Relaxed surfaces of WTi4C5 (C2/m)

Miller indices refer to the conventional cell with roughly a = 10.2 Å, b = 3.1 Å, c = 7.5 Å, beta = 119.5°. A slab's termination, or an adsorbate's site, needn't be the most stable one. Unless it was free, the lattice is the bulk crystal's, which may come from another functional.

A (31-2) slab (25 C, 20 Ti and 5 W atoms), relaxed in r2SCAN:
50
Lattice="6.827 0 0 -0.0123 6.8486 0 0 0 23.4392" pbc="T T F"
C 4.097 1.369 7.362
C 1.36 2.766 7.363
C 5.483 4.118 7.363
C 2.698 5.475 7.365
C -0.009 6.833 7.372
Ti 2.053 0.688 7.473
Ti 6.138 2.053 7.493
Ti 3.412 3.426 7.475
Ti 4.77 6.159 7.482
W 0.682 4.782 7.568
C 2.042 0.685 9.531
C 6.142 2.045 9.54
C 3.414 3.42 9.531
C 0.68 4.79 9.53
C 4.778 6.159 9.539
W 6.82 0.027 9.611
Ti 4.072 1.363 9.58
Ti 1.386 2.727 9.598
Ti 5.431 4.076 9.621
Ti 2.769 5.484 9.602
Ti 2.072 0.683 11.715
C 4.101 1.365 11.718
W 6.141 2.049 11.72
C 1.354 2.733 11.721
Ti 3.384 3.415 11.724
C 5.455 4.103 11.717
Ti 0.684 4.798 11.704
C 2.722 5.473 11.72
Ti 4.759 6.149 11.735
C -0.012 6.844 11.722
Ti 0.025 0.022 13.818
Ti 4.07 1.371 13.842
W 5.463 4.071 13.828
Ti 2.675 5.463 13.837
C 2.042 0.679 13.908
C 6.14 2.053 13.899
Ti 1.384 2.736 13.859
C 3.414 3.413 13.908
C 0.666 4.788 13.9
C 4.763 6.156 13.909
Ti 6.144 2.045 15.947
W 4.761 6.164 15.871
Ti 2.044 0.672 15.964
Ti 3.403 3.41 15.966
Ti 0.673 4.788 15.957
C 4.096 1.332 16.076
C 1.359 2.729 16.077
C 5.452 4.114 16.067
C 2.746 5.472 16.074
C 6.788 6.828 16.076

A (31-2) slab with C3Ti4W beyond the crystal's formula (48 C, 40 Ti and 10 W atoms), relaxed in r2SCAN:
98
Lattice="6.8486 0 0 0.0244 13.654 0 0 0 23.4392" pbc="T T F"
C 5.499 4.184 7.305
C 2.752 5.485 7.332
C 4.162 8.133 7.33
C 1.369 9.514 7.323
C 6.833 0 7.356
C 4.121 1.345 7.359
C 1.369 2.751 7.361
C 5.502 10.926 7.369
C 2.788 12.288 7.36
Ti 2.062 0.665 7.498
Ti 6.163 2.016 7.483
Ti 3.442 3.361 7.479
Ti 0.742 4.667 7.467
Ti 2.174 7.579 7.478
Ti 6.148 8.983 7.469
Ti 3.444 10.267 7.479
Ti 0.717 11.626 7.475
W 4.67 6.065 7.559
W 4.811 12.974 7.576
C 2.049 0.676 9.542
C 6.165 2.032 9.542
C 3.43 3.396 9.541
C 0.692 4.783 9.531
C 4.809 6.131 9.531
C 2.049 7.509 9.533
C 6.177 8.868 9.533
C 3.438 10.241 9.534
C 0.708 11.615 9.533
C 4.816 12.968 9.531
W 0.033 0.013 9.613
Ti 4.081 1.394 9.628
Ti 1.372 2.754 9.592
Ti 5.501 4.066 9.595
Ti 2.738 5.441 9.597
Ti 4.11 8.2 9.615
Ti 1.377 9.567 9.569
Ti 5.5 10.873 9.614
Ti 2.754 12.253 9.602
W 0.047 6.833 9.679
W 2.05 0.682 11.72
C 4.106 1.366 11.716
Ti 6.152 2.053 11.733
C 1.371 2.728 11.718
Ti 3.423 3.431 11.725
C 5.481 4.099 11.713
Ti 0.702 4.746 11.722
C 2.744 5.473 11.725
Ti 4.798 6.118 11.707
C 6.855 6.826 11.705
W 2.063 7.509 11.72
C 4.119 8.192 11.735
Ti 6.176 8.9 11.733
C 1.381 9.545 11.714
Ti 3.423 10.272 11.718
C 5.493 10.919 11.726
Ti 0.702 11.587 11.714
C 2.754 12.29 11.721
Ti 4.822 12.964 11.707
C 6.867 13.652 11.724
W 4.068 1.351 13.826
Ti 1.371 2.764 13.837
Ti 5.474 4.145 13.825
Ti 0.015 6.818 13.824
W 4.079 8.185 13.761
Ti 1.387 9.576 13.843
Ti 5.473 10.952 13.844
Ti 2.753 12.264 13.847
Ti 0.044 13.624 13.812
C 2.052 0.688 13.897
C 6.157 2.05 13.908
C 3.417 3.403 13.907
C 0.687 4.776 13.905
Ti 2.748 5.451 13.87
C 4.796 6.15 13.906
C 2.076 7.508 13.906
C 6.165 8.887 13.908
C 3.433 10.235 13.908
C 0.695 11.622 13.898
C 4.809 12.986 13.898
Ti 2.039 0.698 15.941
W 6.162 2.044 15.863
W 6.304 8.953 15.88
Ti 3.408 3.392 15.964
Ti 0.681 4.751 15.96
Ti 4.826 6.035 15.97
Ti 1.951 7.439 15.961
Ti 3.384 10.351 15.972
Ti 0.683 11.657 15.961
Ti 4.811 13.002 15.957
C 6.828 0.019 16.08
C 4.116 1.364 16.083
C 1.337 2.73 16.08
C 5.472 4.092 16.07
C 2.756 5.504 16.117
C 6.812 6.885 16.109
C 1.373 9.533 16.107
C 5.475 10.834 16.134
C 2.756 12.267 16.078

A (31-2) slab with C2 beyond the crystal's formula (52 C, 40 Ti and 10 W atoms), relaxed in r2SCAN:
102
Lattice="6.8486 0 0 0.0244 13.654 0 0 0 27.7473" pbc="T T F"
C 6.19 5.481 8.657
C 5.568 4.302 9.072
C 6.832 6.638 9.123
C 0.028 0.012 9.507
C 4.125 1.365 9.508
C 1.445 2.673 9.511
C 2.736 5.464 9.524
C 4.005 8.208 9.514
C 1.327 9.504 9.501
C 5.469 10.894 9.506
C 2.748 12.303 9.505
Ti 6.221 1.986 9.61
Ti 3.448 3.378 9.608
Ti 6.094 8.924 9.622
Ti 3.393 10.253 9.641
Ti 0.688 11.607 9.631
Ti 4.813 12.954 9.631
W 2.074 0.648 9.726
Ti 0.891 4.65 9.676
Ti 4.576 6.24 9.651
W 1.988 7.536 9.689
C 2.063 0.667 11.683
C 6.167 2.05 11.672
C 3.443 3.401 11.686
C 0.675 4.764 11.697
C 4.789 6.147 11.689
C 2.015 7.507 11.675
C 6.136 8.866 11.681
C 3.411 10.231 11.697
Ti 5.478 10.935 11.743
C 0.683 11.596 11.681
C 4.815 12.972 11.683
W 4.158 1.388 11.759
Ti 1.351 2.733 11.797
Ti 5.481 4.123 11.807
Ti 2.74 5.414 11.789
Ti 6.825 6.798 11.79
W 4.097 8.206 11.77
Ti 1.317 9.569 11.775
Ti 2.76 12.232 11.759
Ti 6.855 13.629 11.755
Ti 4.798 12.945 13.845
Ti 2.059 0.67 13.852
C 4.096 1.366 13.868
W 6.151 2.046 13.874
C 1.357 2.725 13.879
Ti 3.394 3.421 13.896
C 5.468 4.095 13.863
Ti 0.68 4.801 13.902
C 2.729 5.46 13.884
Ti 4.78 6.124 13.884
C 6.84 6.831 13.864
Ti 2.063 7.505 13.858
C 4.111 8.193 13.885
W 6.163 8.873 13.874
C 1.367 9.553 13.863
Ti 3.414 10.241 13.89
C 5.486 10.915 13.884
Ti 0.698 11.621 13.863
C 2.748 12.286 13.864
C 6.858 13.65 13.885
Ti 6.846 13.622 15.94
Ti 4.102 1.359 15.951
W 1.295 2.704 15.989
Ti 5.472 4.117 15.992
Ti 2.718 5.514 15.988
Ti 6.849 6.81 16.005
Ti 4.161 8.177 15.973
W 1.381 9.54 15.977
Ti 5.502 10.947 15.957
Ti 2.738 12.332 15.959
C 2.01 0.691 16.061
C 6.135 2.042 16.075
C 3.39 3.424 16.064
C 0.663 4.774 16.065
C 4.795 6.15 16.066
C 2.067 7.515 16.05
C 6.19 8.88 16.066
C 3.463 10.238 16.072
C 0.689 11.599 16.059
C 4.803 12.982 16.051
W 3.379 3.444 18.022
Ti 2.006 0.714 18.139
Ti 6.081 2.106 18.137
Ti 0.665 4.791 18.116
Ti 4.789 6.139 18.117
Ti 2.085 7.493 18.107
Ti 6.232 8.822 18.126
W 3.49 10.209 18.059
Ti 0.902 11.506 18.097
Ti 4.587 13.095 18.071
C 4.008 1.418 18.237
C 1.328 2.727 18.24
C 5.425 4.08 18.24
C 2.73 5.443 18.242
C 6.858 6.852 18.242
C 4.15 8.242 18.246
C 1.473 9.537 18.233
C 2.742 12.282 18.223
C 5.495 11.108 18.625
C 6.759 13.444 18.675
C 6.137 12.265 19.09
